Relaxed structures: AgRhF4

In AgRhF4, every Ag atom was replaced by Li, Cu or Au. Each began in the structure of AgRhF4, and the atoms and the lattice relaxed within its symmetry.

AgRhF4 (Cmmm), relaxed in r2SCAN+D3(BJ) (our DFT code):
{"group": "Cmmm", "cell": {"a": 7.449, "b": 7.525, "c": 3.105}, "sites": [["Ag", "2a", 0, 0, 0], ["F", "4h", 0.2355, 0, 0.5], ["F", "4i", 0, 0.33, 0], ["Rh", "2c", 0, 0.5, 0.5]]}

AgRhF4 (Cmmm), relaxed in vdW-DF3-opt1 (Quantum ESPRESSO):
{"group": "Cmmm", "cell": {"a": 7.417, "b": 7.478, "c": 3.13}, "sites": [["Ag", "2a", 0, 0, 0], ["F", "4h", 0.2326, 0, 0.5], ["F", "4i", 0, 0.3294, 0], ["Rh", "2c", 0, 0.5, 0.5]]}

AgRhF4 (Cmmm), relaxed in r2SCAN+D3(BJ)-ATM (our DFT code):
{"group": "Cmmm", "cell": {"a": 7.453, "b": 7.542, "c": 3.106}, "sites": [["Ag", "2a", 0, 0, 0], ["F", "4h", 0.2355, 0, 0.5], ["F", "4i", 0, 0.3304, 0], ["Rh", "2c", 0, 0.5, 0.5]]}

AgRhF4 (Cmmm), relaxed in HSE06+D3(BJ) (our DFT code):
{"group": "Cmmm", "cell": {"a": 7.468, "b": 7.666, "c": 3.102}, "sites": [["Ag", "2a", 0, 0, 0], ["F", "4h", 0.2391, 0, 0.5], ["F", "4i", 0, 0.336, 0], ["Rh", "2c", 0, 0.5, 0.5]]}

AgRhF4 (Cmmm), relaxed in optB88-vdW (SIESTA):
{"group": "Cmmm", "cell": {"a": 7.4, "b": 7.412, "c": 3.197}, "sites": [["Ag", "2a", 0, 0, 0], ["F", "4g", 0.1729, 0.5, 0], ["F", "4j", 0, 0.2307, 0.5], ["Rh", "2c", 0, 0.5, 0.5]]}

LiRhF4 (Cmmm), relaxed in rVV10 (our DFT code):
{"group": "Cmmm", "cell": {"a": 6.503, "b": 6.786, "c": 3.104}, "sites": [["F", "4h", 0.1931, 0, 0.5], ["F", "4i", 0, 0.3071, 0], ["Li", "2a", 0, 0, 0], ["Rh", "2c", 0, 0.5, 0.5]]}

LiRhF4 (Cmmm), relaxed in HSE06+D3(BJ) (our DFT code):
{"group": "Cmmm", "cell": {"a": 6.414, "b": 6.764, "c": 3.033}, "sites": [["F", "4h", 0.1965, 0, 0.5], ["F", "4i", 0, 0.311, 0], ["Li", "2a", 0, 0, 0], ["Rh", "2c", 0, 0.5, 0.5]]}

CuRhF4 (Cmmm), spin-polarized, relaxed in rVV10 (our DFT code):
{"group": "Cmmm", "cell": {"a": 6.74, "b": 6.844, "c": 3.294}, "sites": [["Cu", "2a", 0, 0, 0], ["F", "4h", 0.1972, 0, 0.5], ["F", "4i", 0, 0.3091, 0], ["Rh", "2c", 0, 0.5, 0.5]]}

AuRhF4 (Cmmm), unstable to distortion according to a learned potential, relaxed in rVV10 (our DFT code):
{"group": "Cmmm", "cell": {"a": 7.714, "b": 7.8, "c": 3.12}, "sites": [["Au", "2a", 0, 0, 0], ["F", "4h", 0.2383, 0, 0.5], ["F", "4i", 0, 0.3307, 0], ["Rh", "2c", 0, 0.5, 0.5]]}

AuRhF4 (Cmmm), unstable to distortion according to a learned potential, relaxed in vdW-DF3-opt1 (Quantum ESPRESSO):
{"group": "Cmmm", "cell": {"a": 7.619, "b": 7.779, "c": 3.049}, "sites": [["Au", "2a", 0, 0, 0], ["F", "4h", 0.2385, 0, 0.5], ["F", "4i", 0, 0.3317, 0], ["Rh", "2c", 0, 0.5, 0.5]]}

AuRhF4 (Cmmm), unstable to distortion according to a learned potential, relaxed in r2SCAN+D3(BJ)-ATM (our DFT code):
{"group": "Cmmm", "cell": {"a": 7.639, "b": 7.923, "c": 3.03}, "sites": [["Au", "2a", 0, 0, 0], ["F", "4h", 0.2409, 0, 0.5], ["F", "4i", 0, 0.3351, 0], ["Rh", "2c", 0, 0.5, 0.5]]}

AuRhF4 (Cmmm), unstable to distortion according to a learned potential, relaxed in HSE06+D3(BJ) (our DFT code):
{"group": "Cmmm", "cell": {"a": 7.621, "b": 8.008, "c": 3.045}, "sites": [["Au", "2a", 0, 0, 0], ["F", "4h", 0.2434, 0, 0.5], ["F", "4i", 0, 0.3406, 0], ["Rh", "2c", 0, 0.5, 0.5]]}

AuRhF4 (Cmmm), unstable to distortion according to a learned potential, relaxed in optB88-vdW (SIESTA) (doubtful: it relaxed to a cell whose proportions differ from the given one's by over 8%):
{"group": "Cmmm", "cell": {"a": 7.568, "b": 7.612, "c": 3.143}, "sites": [["Au", "2a", 0, 0, 0], ["F", "4g", 0.1719, 0.5, 0], ["F", "4j", 0, 0.2368, 0.5], ["Rh", "2c", 0, 0.5, 0.5]]}

AuRhF4 (Cmmm), held on the lattice of AgRhF4, relaxed in r2SCAN+D3(BJ) (our DFT code):
{"group": "Cmmm", "cell": {"a": 7.449, "b": 7.525, "c": 3.105}, "sites": [["Au", "2a", 0, 0, 0], ["F", "4h", 0.2364, 0, 0.5], ["F", "4i", 0, 0.3309, 0], ["Rh", "2c", 0, 0.5, 0.5]]}

AuRhF4 (Cmmm), held on the lattice of AgRhF4, relaxed in rVV10 (our DFT code):
{"group": "Cmmm", "cell": {"a": 7.499, "b": 7.538, "c": 3.19}, "sites": [["Au", "2a", 0, 0, 0], ["F", "4h", 0.2329, 0, 0.5], ["F", "4i", 0, 0.3287, 0], ["Rh", "2c", 0, 0.5, 0.5]]}

AuRhF4 (Cmmm), held on the lattice of AgRhF4, relaxed in HSE06+D3(BJ) (our DFT code):
{"group": "Cmmm", "cell": {"a": 7.469, "b": 7.668, "c": 3.101}, "sites": [["Au", "2a", 0, 0, 0], ["F", "4h", 0.2399, 0, 0.5], ["F", "4i", 0, 0.3373, 0], ["Rh", "2c", 0, 0.5, 0.5]]}
